Relaxed structures: F-43m BP(110) on P213 RuSi(110)

2 cells of BP(110) on 1 of RuSi(110), with [001] along [001]; the film is strained by +3.9% and +3.9% in the plane and −0.9% along its normal. The learned potential PET-MAD placed the film on the substrate, for up to three pairs of terminations. DFT then relaxed up to 6 Å on each side of the interface, with the rest of the substrate held and the rest of the film rigid, and the same atoms of each slab alone.

The interface (28 B, 28 P, 28 Ru and 28 Si atoms), relaxed in r2SCAN+rVV10:
112
Lattice="4.7012 0 0 0 6.6485 0 0 0 57.6" pbc="T T F"
Si 2.843 3.233 6.6
Ru 0.525 2.634 7.123
Si 1.895 0.644 7.272
Ru 4.219 0.105 7.87
Ru 1.905 4.997 7.995
Si 4.315 4.452 8.537
Ru 2.921 2.418 8.81
Si 0.439 1.733 9.338
Si 2.789 6.608 9.786
Si 1.956 3.952 10.379
Ru 0.545 5.855 10.382
Ru 4.146 3.335 11.194
Ru 1.799 1.663 11.269
Si 4.288 1.078 12.041
Ru 2.915 5.785 12.041
Si 0.413 4.986 12.625
Si 2.763 3.324 13.119
Si 1.938 0.584 13.703
Ru 0.565 2.525 13.703
Ru 4.136 0 14.502
Ru 1.786 4.986 14.567
Ru 2.915 2.461 15.365
Si 4.288 4.403 15.365
Si 0.413 1.662 15.949
Si 2.763 0 16.444
Si 1.938 3.908 17.027
Ru 0.565 5.85 17.027
Ru 4.136 3.324 17.826
Ru 1.786 1.662 17.891
Si 4.288 1.078 18.69
Ru 2.915 5.785 18.69
Si 0.413 4.986 19.273
Si 2.763 3.324 19.768
Si 1.938 0.584 20.352
Ru 0.565 2.525 20.352
Ru 4.136 0 21.15
Ru 1.786 4.986 21.215
Ru 2.915 2.461 22.014
Si 4.288 4.403 22.014
Si 0.413 1.662 22.597
Si 2.763 0 23.092
Si 1.938 3.908 23.676
Ru 0.565 5.85 23.676
Ru 4.135 3.34 24.446
Ru 1.788 1.655 24.523
Si 4.269 1.076 25.296
Ru 2.91 5.777 25.374
Si 0.442 5.005 25.933
Si 2.732 3.397 26.353
Ru 0.563 2.538 26.904
Si 1.885 0.535 27.068
Ru 4.02 0.023 28.007
Ru 1.754 4.962 27.974
Si 4.293 4.41 28.461
Ru 2.982 2.507 28.576
Si 0.482 1.728 29.061
P 3.019 0.07 30.304
B 1.847 5.106 30.368
B 1.903 1.732 30.502
P 2.884 3.481 30.604
B 4.189 0.128 31.928
P 0.639 5.141 31.923
P 0.636 1.784 32.001
B 4.225 3.467 32.003
P 2.996 0.136 33.528
B 1.833 5.131 33.527
B 1.84 1.795 33.569
P 2.997 3.466 33.57
B 4.182 0.137 35.13
P 0.645 1.799 35.147
P 0.65 5.129 35.13
B 4.189 3.466 35.15
P 2.997 0.14 36.731
B 1.836 1.802 36.731
P 2.997 3.464 36.731
B 1.836 5.126 36.731
B 4.186 0.14 38.316
P 0.646 1.802 38.316
B 4.186 3.464 38.316
P 0.646 5.126 38.316
P 2.997 0.14 39.901
B 1.836 1.802 39.902
P 2.997 3.464 39.901
B 1.836 5.126 39.902
B 4.186 0.14 41.487
P 0.646 1.802 41.487
B 4.186 3.464 41.487
P 0.646 5.126 41.487
P 2.997 0.14 43.072
B 1.836 1.802 43.073
P 2.997 3.464 43.072
B 1.836 5.126 43.073
B 4.186 0.14 44.658
P 0.646 1.802 44.658
B 4.186 3.464 44.658
P 0.646 5.126 44.658
P 2.997 0.14 46.243
B 1.836 1.802 46.243
P 2.997 3.464 46.243
B 1.836 5.126 46.243
B 4.192 0.14 47.83
P 0.649 1.803 47.829
B 4.192 3.465 47.83
P 0.649 5.127 47.829
P 2.937 0.139 49.425
B 1.827 1.8 49.428
P 2.937 3.463 49.425
B 1.827 5.124 49.428
B 4.396 0.143 50.63
B 4.396 3.467 50.63
P 0.631 1.804 51.064
P 0.631 5.128 51.064

The strained slab of F-43m BP(110) alone (28 B and 28 P atoms), relaxed in r2SCAN+rVV10:
56
Lattice="4.7012 0 0 0 6.6485 0 0 0 34.56" pbc="T T F"
P 2.991 0.195 6.915
P 2.991 3.519 6.915
B 2.064 1.857 7.349
B 2.063 5.181 7.349
B 4.186 0.194 8.544
P 0.592 1.856 8.538
B 4.187 3.519 8.544
P 0.592 5.181 8.538
P 3.002 0.194 10.131
B 1.847 1.857 10.135
P 3.002 3.518 10.131
B 1.847 5.181 10.135
B 4.185 0.194 11.724
P 0.648 1.856 11.72
B 4.185 3.518 11.723
P 0.648 5.181 11.72
P 3.001 0.194 13.313
B 1.841 1.856 13.314
P 3.001 3.518 13.313
B 1.841 5.18 13.314
B 4.191 0.193 14.899
P 0.651 1.856 14.899
B 4.191 3.518 14.899
P 0.651 5.18 14.899
P 3.001 0.194 16.484
B 1.841 1.856 16.484
P 3.001 3.518 16.484
B 1.841 5.18 16.484
B 4.191 0.193 18.07
P 0.651 1.856 18.07
B 4.191 3.518 18.07
P 0.651 5.18 18.07
P 3.001 0.194 19.655
B 1.841 1.856 19.655
P 3.001 3.518 19.655
B 1.841 5.18 19.655
B 4.191 0.193 21.241
P 0.651 1.856 21.24
B 4.191 3.518 21.241
P 0.651 5.18 21.24
P 3.001 0.194 22.826
B 1.841 1.856 22.826
P 3.001 3.518 22.826
B 1.841 5.18 22.826
B 4.197 0.194 24.412
P 0.653 1.857 24.411
B 4.197 3.518 24.412
P 0.653 5.181 24.411
P 2.942 0.193 26.007
B 1.832 1.853 26.01
P 2.942 3.517 26.007
B 1.832 5.178 26.01
B 4.401 0.197 27.212
B 4.401 3.521 27.212
P 0.635 1.858 27.646
P 0.635 5.182 27.646
